Relaxed structures from a DFT study of these cases:
- bis(cyclopentadienyl)dimethylhafnium adsorbed on a full inhibitor layer of acetic acid (bound by AcOH + OH* → C2H3O2* + H2O; 6.7 per nm²) on amorphous HfO2 with 6.7 OH per nm²
- the reaction [C2H3O2]* + HfCp2Me2 → Me* + [C2H3O2]Hf(C5H5)2Me* (HfCp2Me2 = bis(cyclopentadienyl)dimethylhafnium) at a full inhibitor layer of acetic acid (bound by AcOH + OH* → C2H3O2* + H2O; 6.7 per nm²) on amorphous HfO2 with 6.7 OH per nm²
- bis(cyclopentadienyl)dimethylhafnium adsorbed on a full inhibitor layer of acetic acid (bound by AcOH + OH* → C2H3O2* + H2O; 6.7 per nm²), less one molecule per cell, on amorphous HfO2 with 6.7 OH per nm²
- the reaction O-H* + HfCp2Me2 → O-Hf(C5H5)2Me* + CH4 (HfCp2Me2 = bis(cyclopentadienyl)dimethylhafnium) at a full inhibitor layer of acetic acid (bound by AcOH + OH* → C2H3O2* + H2O; 6.7 per nm²), less one molecule per cell, on amorphous HfO2 with 6.7 OH per nm²
- the reaction [C2H3O2]* + HfCp2Me2 → Me* + [C2H3O2]Hf(C5H5)2Me* (HfCp2Me2 = bis(cyclopentadienyl)dimethylhafnium) at a full inhibitor layer of acetic acid (bound by AcOH + OH* → C2H3O2* + H2O; 6.7 per nm²), less one molecule per cell, on amorphous HfO2 with 6.7 OH per nm²
- the reaction O-H* + HfCp2Me2 → O-Hf(C5H5)Me2* + CpH (HfCp2Me2 = bis(cyclopentadienyl)dimethylhafnium) at a full inhibitor layer of acetic acid (bound by AcOH + OH* → C2H3O2* + H2O; 6.7 per nm²), less one molecule per cell, on amorphous HfO2 with 6.7 OH per nm²

They can include metastable forms and reference structures, such as a clean host or a free molecule. Learned potentials proposed many of the starting structures, and made any amorphous part.

A slab (C26H44Hf29O70), relaxed in r2SCAN+rVV10 with the first 49 atoms held:
169
Lattice="11.0452 0 0 -0.3012 10.8186 0 0 0 32.5" pbc="T T F"
H 3.936 6.808 6
O 4.147 7.473 6.655
H 0.503 1.544 7.021
H 2.618 3.776 7.005
O 1.034 0.885 7.479
O 1.971 3.436 7.627
H 6.892 8.544 7.691
O 1.544 9.102 7.869
O 9.528 8.735 8.066
Hf 3.057 7.979 8.209
H 4.377 10.627 8.22
O 2.018 6.307 8.3
O 4.565 9.685 8.312
O 6.901 8.257 8.61
Hf -0.088 9.996 8.559
O 10.165 4.413 8.75
Hf 2.333 1.742 8.914
O 4.261 1.958 8.916
Hf 1.026 4.792 8.981
H 6.879 6.044 8.958
O 9.872 0.572 9.287
O 6.962 5.309 9.578
O 7.571 2.533 9.751
Hf 8.725 8.243 9.782
O 1.72 0.124 9.932
Hf 5.617 9.168 10.042
O 1.548 3.061 10.13
Hf 8.717 4.309 10.109
O 3.958 7.954 10.117
Hf 5.618 2.347 10.356
O 9.403 6.454 10.389
O 10.53 9.066 10.431
O 5.564 0.263 10.567
Hf 8.797 1.012 10.78
O 7.66 9.826 10.836
O 0.983 5.385 10.872
O 5.046 4.194 10.951
O 6.887 7.56 10.973
O 9.74 2.813 11.216
Hf 6.206 5.764 11.69
O 1.466 8.172 11.661
Hf 0.733 10.249 11.7
Hf -0.152 6.857 11.828
Hf 0.517 3.438 11.92
O 7.726 4.499 11.956
O 4.279 2.079 12.061
O 6.846 1.814 12.203
Hf 3.387 7.977 12.179
O 5.192 9.052 12.168
O 9.963 0.164 12.204
O 0.996 1.491 12.323
O 4.176 6.105 12.361
O 10.295 5.029 12.566
O 2.822 10.17 12.554
Hf 5.18 0.301 12.678
Hf 4.019 3.978 12.676
O 9.399 8.088 12.776
Hf 7.395 8.679 12.771
O 2.151 3.88 13.348
O 6.797 6.806 13.443
O 6.669 10.448 13.519
Hf 7.358 3.126 13.67
O 0.401 9.883 13.674
O 5.592 4.101 13.775
Hf 10.668 1.037 13.913
O 0.434 6.84 13.915
O 10.897 3.093 14.146
O 3.003 8.115 14.238
O 8.733 1.701 14.259
O 4.277 0.526 14.543
Hf 10.265 5.102 14.529
Hf 2.222 10.085 14.629
O 8.263 4.656 14.765
Hf 10.137 8.61 14.859
O 7.955 8.721 14.85
O 1.472 1.11 15.031
Hf 7.872 0.092 15.249
Hf 1.712 3.095 15.237
O 6.499 1.818 15.309
O 9.586 10.56 15.275
Hf 7.445 6.648 15.376
O 9.461 6.729 15.431
Hf 1.842 6.898 15.486
O 0.919 4.954 15.664
O 5.684 7.787 15.849
O 1.034 8.748 15.774
O 3.542 3.001 16.099
O 3.443 5.966 16.248
O 5.733 9.985 16.153
Hf 4.839 1.402 16.308
C 5.454 8.798 16.546
O 6.356 5.275 16.683
O 3.021 10.541 16.669
H 8.319 2.996 16.752
O 9.684 8.726 17.062
O 0.729 2.682 17.157
C 6.601 4.15 17.195
O 8.096 0.433 17.396
O 7.867 7.435 17.395
O 5.61 3.406 17.492
C 7.986 3.702 17.514
H 8.672 4.548 17.542
O 0.969 6.89 17.466
Hf 3.811 4.741 17.675
H 0.406 10.747 17.682
C 2.79 0.194 17.766
H 3.854 8.142 17.786
C 8.787 8.236 17.775
C 4.844 8.588 17.897
O 6.027 0.916 18.093
H 1.254 9.319 18.167
C 7.243 0.676 18.3
O 3.364 1.164 18.281
C 1.138 3.019 18.293
C 1.245 10.4 18.297
H 5.449 7.84 18.417
H 7.981 3.185 18.469
O 2.205 3.671 18.497
H 4.779 9.509 18.469
C 1.38 6.555 18.605
O 2.544 6.146 18.847
H 10.579 1.959 19.229
C 8.744 8.635 19.222
O 4.889 5.227 19.273
H 7.632 5.936 19.331
H 1.096 10.697 19.334
H 10.485 6.282 19.431
H 9.469 9.419 19.422
C 0.317 2.664 19.496
H 7.737 8.974 19.46
C 7.702 0.709 19.731
C 0.404 6.688 19.74
H 8.763 0.504 19.819
H 10.91 3.578 19.892
H 0.25 7.748 19.95
H 8.942 7.776 19.857
H 5.631 2.415 20.109
H 7.459 1.68 20.158
H 0.964 2.258 20.274
H 6.823 10.81 20.316
C 7.584 5.686 20.381
H 3.083 9.395 20.448
H 8.101 3.528 20.453
H 0.756 6.197 20.642
H 4.16 10.803 20.59
H 4.081 2.45 20.9
H 2.253 4.557 20.94
C 5.13 2.74 21.025
C 7.795 4.424 20.964
H 3.053 7.106 20.986
C 3.874 9.853 21.04
Hf 5.284 4.977 21.149
H 4.728 9.175 21.063
H 6.937 7.616 21.3
C 7.179 6.57 21.415
C 2.858 5.014 21.708
C 3.291 6.36 21.725
H 5.534 2.159 21.861
H 3.517 10.019 22.055
C 7.549 4.524 22.358
C 7.2 5.854 22.638
C 3.447 4.354 22.812
C 4.158 6.524 22.828
H 3.326 3.313 23.066
H 7.622 3.718 23.072
H 4.658 7.44 23.105
C 4.247 5.284 23.504
H 6.953 6.256 23.607
H 4.84 5.078 24.382

A slab (C25H40Hf29O70), relaxed in r2SCAN+rVV10 with the first 49 atoms held:
164
Lattice="11.0452 0 0 -0.3012 10.8186 0 0 0 32.5" pbc="T T F"
H 3.936 6.808 6
O 4.147 7.473 6.655
H 0.503 1.544 7.021
H 2.618 3.776 7.005
O 1.034 0.885 7.479
O 1.971 3.436 7.627
H 6.892 8.544 7.691
O 1.544 9.102 7.869
O 9.528 8.735 8.066
Hf 3.057 7.979 8.209
H 4.377 10.627 8.22
O 2.018 6.307 8.3
O 4.565 9.685 8.312
O 6.901 8.257 8.61
Hf -0.088 9.996 8.559
O 10.165 4.413 8.75
Hf 2.333 1.742 8.914
O 4.261 1.958 8.916
Hf 1.026 4.792 8.981
H 6.879 6.044 8.958
O 9.872 0.572 9.287
O 6.962 5.309 9.578
O 7.571 2.533 9.751
Hf 8.725 8.243 9.782
O 1.72 0.124 9.932
Hf 5.617 9.168 10.042
O 1.548 3.061 10.13
Hf 8.717 4.309 10.109
O 3.958 7.954 10.117
Hf 5.618 2.347 10.356
O 9.403 6.454 10.389
O 10.53 9.066 10.431
O 5.564 0.263 10.567
Hf 8.797 1.012 10.78
O 7.66 9.826 10.836
O 0.983 5.385 10.872
O 5.046 4.194 10.951
O 6.887 7.56 10.973
O 9.74 2.813 11.216
Hf 6.206 5.764 11.69
O 1.466 8.172 11.661
Hf 0.733 10.249 11.7
Hf -0.152 6.857 11.828
Hf 0.517 3.438 11.92
O 7.726 4.499 11.956
O 4.279 2.079 12.061
O 6.846 1.814 12.203
Hf 3.387 7.977 12.179
O 5.192 9.052 12.168
O 9.962 0.164 12.205
O 0.995 1.491 12.323
O 4.176 6.105 12.362
O 10.296 5.029 12.566
O 2.822 10.17 12.553
Hf 5.181 0.301 12.678
Hf 4.019 3.978 12.677
O 9.398 8.088 12.777
Hf 7.395 8.678 12.771
O 2.151 3.879 13.349
O 6.794 6.808 13.444
O 6.669 10.447 13.521
Hf 7.358 3.125 13.67
O 0.402 9.883 13.674
O 5.592 4.101 13.775
Hf 10.668 1.037 13.913
O 0.435 6.84 13.915
O 10.897 3.093 14.148
O 3.004 8.115 14.238
O 8.734 1.701 14.261
O 4.277 0.525 14.543
Hf 10.266 5.102 14.529
Hf 2.223 10.085 14.628
O 8.263 4.658 14.762
Hf 10.139 8.61 14.86
O 7.953 8.72 14.852
O 1.472 1.11 15.031
Hf 1.713 3.095 15.238
Hf 7.872 0.091 15.251
O 6.499 1.816 15.307
O 9.586 10.559 15.274
Hf 7.445 6.65 15.377
O 9.462 6.729 15.431
Hf 1.844 6.897 15.485
O 0.919 4.954 15.665
O 1.034 8.747 15.773
O 5.686 7.785 15.87
O 3.546 3.003 16.095
O 3.447 5.967 16.245
O 5.732 9.985 16.16
Hf 4.838 1.401 16.307
C 5.456 8.8 16.561
H 8.318 2.982 16.741
O 6.359 5.271 16.681
O 3.024 10.538 16.667
O 9.687 8.726 17.064
O 0.742 2.682 17.164
C 6.606 4.145 17.188
O 8.099 0.43 17.398
O 7.874 7.43 17.398
O 5.616 3.402 17.489
C 7.993 3.696 17.499
H 8.682 4.539 17.514
O 0.979 6.892 17.468
Hf 3.823 4.744 17.672
H 0.412 10.75 17.722
C 2.798 0.187 17.768
H 3.863 8.135 17.802
C 8.792 8.233 17.777
C 4.847 8.593 17.916
O 6.029 0.918 18.09
H 1.264 9.307 18.151
C 7.243 0.674 18.3
O 3.369 1.159 18.281
C 1.155 3.019 18.299
C 1.262 10.384 18.31
H 5.459 7.85 18.436
H 7.994 3.186 18.459
O 2.222 3.673 18.5
H 4.773 9.515 18.487
C 1.395 6.564 18.608
O 2.556 6.147 18.846
H 10.609 1.947 19.243
C 8.748 8.633 19.223
O 4.909 5.23 19.266
H 7.672 5.913 19.327
H 9.464 9.427 19.421
H 1.135 10.656 19.356
C 0.342 2.659 19.505
H 10.519 6.264 19.466
H 7.738 8.959 19.464
C 7.695 0.703 19.733
C 0.425 6.719 19.746
H 8.76 0.52 19.825
H 10.926 3.571 19.899
H 0.234 7.782 19.902
H 8.959 7.777 19.858
H 5.605 2.402 20.124
H 7.423 1.661 20.17
H 0.994 2.262 20.283
H 6.832 10.781 20.304
H 8.107 3.49 20.437
C 7.621 5.657 20.376
H 0.799 6.284 20.668
H 4.061 2.464 20.92
H 2.268 4.647 20.929
C 5.113 2.744 21.038
C 7.812 4.388 20.952
H 3.14 7.176 20.962
Hf 5.308 4.981 21.141
H 6.999 7.589 21.305
C 7.228 6.54 21.415
C 2.884 5.092 21.695
C 3.357 6.425 21.706
H 5.514 2.168 21.878
C 7.568 4.484 22.346
C 7.239 5.817 22.633
C 3.453 4.421 22.803
C 4.224 6.57 22.81
H 3.301 3.386 23.062
H 7.627 3.672 23.055
H 4.752 7.471 23.084
C 4.277 5.331 23.493
H 6.995 6.216 23.604
H 4.863 5.112 24.372

A slab (C26H44Hf29O70), relaxed in r2SCAN+rVV10 with the first 49 atoms held:
169
Lattice="11.0452 0 0 -0.3012 10.8186 0 0 0 32.5" pbc="T T F"
H 3.936 6.808 6
O 4.147 7.473 6.655
H 0.503 1.544 7.021
H 2.618 3.776 7.005
O 1.034 0.885 7.479
O 1.971 3.436 7.627
H 6.892 8.544 7.691
O 1.544 9.102 7.869
O 9.528 8.735 8.066
Hf 3.057 7.979 8.209
H 4.377 10.627 8.22
O 2.018 6.307 8.3
O 4.565 9.685 8.312
O 6.901 8.257 8.61
Hf -0.088 9.996 8.559
O 10.165 4.413 8.75
Hf 2.333 1.742 8.914
O 4.261 1.958 8.916
Hf 1.026 4.792 8.981
H 6.879 6.044 8.958
O 9.872 0.572 9.287
O 6.962 5.309 9.578
O 7.571 2.533 9.751
Hf 8.725 8.243 9.782
O 1.72 0.124 9.932
Hf 5.617 9.168 10.042
O 1.548 3.061 10.13
Hf 8.717 4.309 10.109
O 3.958 7.954 10.117
Hf 5.618 2.347 10.356
O 9.403 6.454 10.389
O 10.53 9.066 10.431
O 5.564 0.263 10.567
Hf 8.797 1.012 10.78
O 7.66 9.826 10.836
O 0.983 5.385 10.872
O 5.046 4.194 10.951
O 6.887 7.56 10.973
O 9.74 2.813 11.216
Hf 6.206 5.764 11.69
O 1.466 8.172 11.661
Hf 0.733 10.249 11.7
Hf -0.152 6.857 11.828
Hf 0.517 3.438 11.92
O 7.726 4.499 11.956
O 4.279 2.079 12.061
O 6.846 1.814 12.203
Hf 3.387 7.977 12.179
O 5.192 9.052 12.168
O 9.961 0.155 12.211
O 0.988 1.481 12.329
O 4.176 6.109 12.343
O 10.294 5.023 12.567
O 2.81 10.177 12.558
Hf 5.176 0.3 12.676
Hf 4.026 3.995 12.695
O 9.399 8.084 12.787
Hf 7.4 8.68 12.773
O 2.136 3.865 13.306
O 6.777 6.817 13.452
O 6.671 10.448 13.519
Hf 7.375 3.124 13.659
O 0.41 9.863 13.696
O 5.627 4.099 13.752
Hf 10.669 1.024 13.919
O 0.446 6.826 13.894
O 10.899 3.084 14.154
O 3.033 8.147 14.222
O 8.739 1.687 14.268
Hf 10.26 5.097 14.532
O 4.276 0.471 14.555
Hf 2.218 10.066 14.65
O 8.264 4.651 14.771
Hf 10.151 8.592 14.894
O 7.935 8.711 14.866
O 1.47 1.112 15.044
Hf 1.72 3.102 15.197
Hf 7.879 0.077 15.252
O 6.496 1.811 15.315
O 9.593 10.541 15.288
O 3.563 5.643 15.443
Hf 7.436 6.649 15.375
O 9.448 6.725 15.402
Hf 1.925 6.827 15.362
O 0.907 4.96 15.66
O 1.043 8.629 15.817
O 3.607 2.96 15.996
O 5.667 7.761 16
O 5.722 9.983 16.145
Hf 4.856 1.346 16.307
O 6.261 5.175 16.558
C 5.462 8.825 16.632
O 2.978 10.537 16.7
H 8.329 3.038 16.791
O 9.673 8.666 17.084
O 0.872 2.78 17.18
C 6.574 4.119 17.196
Hf 3.922 4.835 17.154
O 8.095 0.419 17.384
O 7.9 7.32 17.416
C 7.972 3.754 17.535
H 8.622 4.628 17.536
O 2.377 6.628 17.474
H 0.634 0.276 17.592
O 5.599 3.394 17.573
C 2.719 0.282 17.739
C 8.854 8.071 17.818
H 4.004 8.119 17.999
C 4.917 8.712 18.017
H 0.98 9.548 18.04
O 6.039 0.915 18.107
O 3.335 1.237 18.241
C 1.271 3.337 18.229
O 0.277 6.375 18.205
C 1.098 10.615 18.213
C 7.254 0.654 18.301
O 2.335 4.036 18.29
C 1.427 6.703 18.412
H 7.987 3.276 18.511
H 4.757 9.673 18.493
H 5.641 8.116 18.577
O 4.711 5.636 18.829
H 1.238 0.081 19.252
H 10.716 2.456 19.337
C 8.996 8.249 19.303
C 0.462 3.189 19.476
H 9.59 9.133 19.523
H 2.179 8.294 19.608
C 7.725 0.641 19.725
H 0.021 4.163 19.711
H 7.985 5.56 19.731
C 1.902 7.244 19.728
H 9.517 7.371 19.689
H 8.788 0.428 19.804
H 8.023 8.307 19.791
H 2.807 6.722 20.033
H 3.898 2.641 20.149
H 7.502 1.613 20.169
H 1.105 2.899 20.307
H 6.853 10.715 20.286
H 1.122 7.157 20.482
H 7.939 4.037 20.639
C 7.526 5.048 20.583
Hf 5.322 5.38 20.617
H 5.965 8.06 20.872
C 4.099 3.248 21.023
H 2.358 4.633 21.094
C 3.287 4.295 21.525
H 7.868 5.57 21.491
C 5.31 7.433 21.493
H 4.337 7.935 21.53
H 1.005 0.786 21.699
H 6.056 2.465 21.735
C 5.239 3.159 21.857
H 10.717 9.136 21.958
C 0.016 0.57 22.084
C 10.204 10.047 22.235
H 8.03 1.074 22.509
C 10.163 1.476 22.519
H 10.282 2.55 22.544
H 5.717 7.45 22.51
C 3.925 4.845 22.664
C 8.969 10.134 22.765
C 5.13 4.138 22.869
C 8.95 0.754 23.012
H 8.299 9.316 22.991
H 3.562 5.668 23.26
H 5.861 4.338 23.639
H 8.777 0.949 24.079

A slab (C21H38Hf29O70), relaxed in r2SCAN+rVV10 with the first 49 atoms held:
158
Lattice="11.0452 0 0 -0.3012 10.8186 0 0 0 32.5" pbc="T T F"
H 3.936 6.808 6
O 4.147 7.473 6.655
H 0.503 1.544 7.021
H 2.618 3.776 7.005
O 1.034 0.885 7.479
O 1.971 3.436 7.627
H 6.892 8.544 7.691
O 1.544 9.102 7.869
O 9.528 8.735 8.066
Hf 3.057 7.979 8.209
H 4.377 10.627 8.22
O 2.018 6.307 8.3
O 4.565 9.685 8.312
O 6.901 8.257 8.61
Hf -0.088 9.996 8.559
O 10.165 4.413 8.75
Hf 2.333 1.742 8.914
O 4.261 1.958 8.916
Hf 1.026 4.792 8.981
H 6.879 6.044 8.958
O 9.872 0.572 9.287
O 6.962 5.309 9.578
O 7.571 2.533 9.751
Hf 8.725 8.243 9.782
O 1.72 0.124 9.932
Hf 5.617 9.168 10.042
O 1.548 3.061 10.13
Hf 8.717 4.309 10.109
O 3.958 7.954 10.117
Hf 5.618 2.347 10.356
O 9.403 6.454 10.389
O 10.53 9.066 10.431
O 5.564 0.263 10.567
Hf 8.797 1.012 10.78
O 7.66 9.826 10.836
O 0.983 5.385 10.872
O 5.046 4.194 10.951
O 6.887 7.56 10.973
O 9.74 2.813 11.216
Hf 6.206 5.764 11.69
O 1.466 8.172 11.661
Hf 0.733 10.249 11.7
Hf -0.152 6.857 11.828
Hf 0.517 3.438 11.92
O 7.726 4.499 11.956
O 4.279 2.079 12.061
O 6.846 1.814 12.203
Hf 3.387 7.977 12.179
O 5.192 9.052 12.168
O 9.96 0.154 12.211
O 0.989 1.481 12.329
O 4.174 6.108 12.343
O 10.294 5.023 12.567
O 2.808 10.177 12.558
Hf 5.176 0.3 12.675
Hf 4.026 3.995 12.694
O 9.398 8.083 12.786
Hf 7.401 8.68 12.773
O 2.136 3.865 13.306
O 6.779 6.816 13.452
O 6.671 10.448 13.52
Hf 7.375 3.124 13.66
O 0.409 9.862 13.696
O 5.626 4.1 13.752
Hf 10.668 1.023 13.919
O 0.445 6.827 13.896
O 10.898 3.083 14.152
O 3.03 8.147 14.222
O 8.739 1.687 14.268
Hf 10.26 5.097 14.532
O 4.275 0.473 14.553
Hf 2.217 10.066 14.65
O 8.265 4.65 14.77
Hf 10.151 8.593 14.895
O 7.936 8.714 14.866
O 1.468 1.11 15.044
Hf 1.718 3.099 15.195
Hf 7.878 0.079 15.253
O 6.497 1.813 15.314
O 9.592 10.542 15.291
Hf 7.436 6.651 15.375
O 9.447 6.725 15.405
Hf 1.923 6.827 15.366
O 3.565 5.653 15.454
O 0.908 4.956 15.659
O 1.042 8.632 15.818
O 3.603 2.961 15.992
O 5.668 7.768 15.991
O 5.723 9.988 16.145
Hf 4.854 1.35 16.304
O 6.265 5.183 16.562
C 5.461 8.828 16.626
O 2.982 10.536 16.698
H 8.327 3.036 16.788
O 9.675 8.671 17.087
O 0.874 2.77 17.18
C 6.573 4.123 17.193
Hf 3.914 4.833 17.161
O 8.092 0.422 17.39
O 7.898 7.33 17.415
C 7.97 3.75 17.533
H 8.622 4.622 17.539
O 2.357 6.62 17.48
H 0.645 0.226 17.63
O 5.595 3.398 17.566
C 2.733 0.275 17.746
C 8.853 8.078 17.818
H 3.978 8.14 17.974
C 4.907 8.709 18.006
O 6.034 0.92 18.107
H 1.032 9.516 18.083
O 3.344 1.237 18.239
C 1.274 3.319 18.233
O 0.252 6.365 18.191
C 1.129 10.588 18.243
C 7.248 0.659 18.303
O 2.333 4.023 18.3
C 1.401 6.686 18.412
H 7.979 3.271 18.508
H 4.767 9.667 18.496
H 5.61 8.085 18.561
O 4.699 5.64 18.827
H 1.286 0.057 19.283
H 10.675 2.482 19.303
C 8.992 8.252 19.305
C 0.472 3.146 19.483
H 9.593 9.131 19.528
H 2.326 8.177 19.634
C 7.714 0.643 19.731
H 7.964 5.634 19.664
C 1.87 7.191 19.744
H 9.505 7.369 19.689
H 8.787 0.485 19.797
H 0.107 4.126 19.799
H 8.016 8.311 19.787
H 2.655 6.533 20.115
H 7.433 1.586 20.203
H 4.177 2.55 20.236
H 1.107 2.747 20.275
H 6.886 10.671 20.269
H 1.043 7.237 20.449
C 7.537 5.123 20.533
H 7.955 4.114 20.574
Hf 5.332 5.418 20.613
H 5.912 8.116 20.834
H 2.429 4.437 20.994
C 4.285 3.214 21.084
H 7.907 5.647 21.428
C 3.359 4.207 21.489
C 5.271 7.48 21.461
H 4.283 7.95 21.473
H 6.259 2.638 21.948
C 5.381 3.264 21.981
H 5.665 7.532 22.482
C 3.887 4.869 22.625
C 5.134 4.281 22.928
H 3.424 5.688 23.155
H 5.801 4.584 23.722

A slab (C14H28Hf28O70), relaxed in r2SCAN+rVV10 with the first 49 atoms held:
140
Lattice="11.0452 0 0 -0.3012 10.8186 0 0 0 30" pbc="T T F"
H 3.936 6.808 6
O 4.147 7.473 6.655
H 0.503 1.544 7.021
H 2.618 3.776 7.005
O 1.034 0.885 7.479
O 1.971 3.436 7.627
H 6.892 8.544 7.691
O 1.544 9.102 7.87
O 9.528 8.735 8.066
Hf 3.057 7.979 8.209
H 4.377 10.627 8.22
O 2.018 6.307 8.3
O 4.565 9.685 8.312
O 6.901 8.257 8.61
Hf -0.088 9.996 8.559
O 10.165 4.413 8.75
Hf 2.333 1.742 8.914
O 4.261 1.958 8.916
Hf 1.026 4.792 8.981
H 6.879 6.044 8.958
O 9.872 0.572 9.287
O 6.962 5.309 9.578
O 7.571 2.533 9.751
Hf 8.725 8.243 9.782
O 1.72 0.124 9.932
Hf 5.617 9.168 10.042
O 1.548 3.061 10.13
Hf 8.717 4.309 10.109
O 3.958 7.954 10.117
Hf 5.618 2.347 10.356
O 9.403 6.454 10.389
O 10.53 9.066 10.431
O 5.564 0.263 10.567
Hf 8.797 1.012 10.78
O 7.66 9.826 10.836
O 0.983 5.385 10.872
O 5.046 4.194 10.951
O 6.887 7.56 10.973
O 9.74 2.813 11.216
Hf 6.206 5.764 11.69
O 1.466 8.172 11.661
Hf 0.733 10.249 11.7
Hf -0.152 6.857 11.828
Hf 0.517 3.438 11.92
O 7.726 4.499 11.956
O 4.279 2.079 12.061
O 6.846 1.814 12.203
Hf 3.387 7.977 12.179
O 5.192 9.052 12.168
O 9.968 0.178 12.234
O 0.996 1.479 12.311
O 4.179 6.107 12.334
O 10.292 5.02 12.569
O 2.811 10.147 12.56
Hf 5.205 0.301 12.67
Hf 3.99 4.009 12.657
O 9.408 8.097 12.796
Hf 7.406 8.699 12.773
O 2.111 3.824 13.226
O 6.77 6.85 13.467
O 6.686 10.459 13.531
Hf 7.399 3.09 13.672
O 5.624 4.138 13.702
O 0.419 9.899 13.699
O 0.444 6.811 13.91
Hf 10.775 1.063 13.95
O 8.814 1.722 14.226
O -0.065 3.116 14.217
O 3.002 8.052 14.246
O 4.333 0.347 14.543
Hf 10.182 5.084 14.541
Hf 2.227 10.054 14.644
O 8.223 4.651 14.783
Hf 10.132 8.624 14.876
O 7.945 8.771 14.875
O 1.623 1.211 15.017
H 5.741 4.857 14.965
Hf 7.952 0.15 15.234
O 6.479 1.827 15.174
Hf 1.802 3.308 15.235
O 3.125 5.149 15.229
O 9.651 10.58 15.319
Hf 7.411 6.687 15.401
Hf 1.81 6.813 15.421
O 9.431 6.752 15.391
O 0.708 4.99 15.8
O 1.015 8.674 15.779
O 5.877 5.307 15.883
O 3.842 2.908 16.149
O 5.701 7.958 16.129
Hf 4.92 1.228 16.262
O 5.88 10.158 16.364
O 3.047 10.384 16.689
C 5.67 8.969 16.836
Hf 4.215 4.791 16.897
O 9.682 8.637 17.127
O 8.208 0.863 17.261
O 1.2 2.807 17.283
O 3.319 6.734 17.349
O 7.902 7.299 17.423
H 0.773 0.259 17.668
O 1.17 6.886 17.708
C 2.853 0.13 17.76
C 8.937 7.929 17.834
O 6.215 1.607 17.947
C 7.444 1.366 18.132
H 1.029 9.477 18.068
O 2.598 4.244 18.246
C 2.308 6.86 18.178
O 3.55 1.02 18.276
C 1.627 3.424 18.288
C 5.45 8.888 18.315
C 1.219 10.533 18.259
O 7.575 4.495 18.562
O 5.365 4.856 18.591
H 5.162 7.882 18.603
H 4.723 9.631 18.644
H 6.403 9.145 18.786
C 6.575 4.919 19.106
C 9.254 7.786 19.298
H 1.107 10.805 19.307
H 8.702 2.516 19.365
C 8.041 1.656 19.475
H 9.491 6.736 19.482
H 0.326 2.334 19.589
C 0.943 3.229 19.604
C 2.599 7.015 19.632
H 10.099 8.413 19.574
H 8.637 0.799 19.795
H 0.295 4.095 19.77
H 2.979 8.026 19.804
H 3.374 6.307 19.927
H 8.38 8.029 19.904
H 7.27 1.894 20.203
H 1.692 6.872 20.214
H 1.676 3.191 20.409
H 6.251 6.593 20.395
C 6.598 5.56 20.474
H 7.601 5.545 20.894
H 5.903 5.038 21.135
